Relaxed point defects in LiCd2TlSe4 (I-42m)

Each is one defect in a periodic cell, named by the atoms that it adds and removes. Nearby atoms may have rearranged, and its site needn't be the most stable one. Unless it was free, the lattice is the bulk crystal's, which may come from another functional.

One interstitial Ag atom (AgCd12Li6Se24Tl6), relaxed in r2SCAN+rVV10 with the lattice free:
49
Lattice="6.0541 6.0541 0 6.0414 -6.0414 0 -9.0621 9.0622 -18.3305" pbc="T T T"
Li -2.998 15.097 -18.308
Li -3.004 9.049 -18.144
Se -1.467 4.545 -16.896
Se 1.5 7.512 -16.896
Se -4.492 7.561 -16.789
Se -1.517 10.537 -16.789
Ag 3.043 9.056 -15.368
Cd -2.955 6.061 -15.282
Cd -0.016 9 -15.282
Cd -5.993 9.099 -15.282
Cd -3.054 12.038 -15.282
Se 1.458 4.587 -13.668
Se -1.426 7.47 -13.668
Se 4.584 7.515 -13.662
Se 1.502 10.597 -13.662
Li 0.016 6.029 -12.182
Tl -3.004 9.049 -12.199
Li 0.023 12.076 -12.208
Tl 3.043 9.056 -12.004
Se 1.46 1.431 -10.733
Se 4.613 4.584 -10.733
Se -1.403 4.61 -10.636
Se 1.435 7.448 -10.636
Cd 3.019 0.027 -9.122
Cd 0.056 2.99 -9.122
Cd 6.017 3.026 -9.122
Cd 3.055 5.988 -9.122
Se 4.464 1.581 -7.561
Se 1.61 4.435 -7.561
Se 7.594 4.505 -7.616
Se 4.534 7.565 -7.616
Li 3.043 9.056 -6.273
Tl 0.016 6.029 -6.107
Li 3.037 3.008 -6.036
Tl 6.064 6.035 -6.032
Se 4.433 -1.638 -4.752
Se 7.683 1.612 -4.752
Se 1.584 1.555 -4.548
Se 4.489 4.46 -4.548
Cd 5.981 -2.988 -3.096
Cd 3.082 -0.089 -3.096
Cd 9.033 0.064 -3.096
Cd 6.134 2.963 -3.096
Se 7.269 -1.224 -1.616
Se 4.846 1.199 -1.616
Se 10.656 1.443 -1.509
Se 7.513 4.586 -1.509
Tl 3.037 3.008 -0.537
Tl 9.085 3.014 -0.036
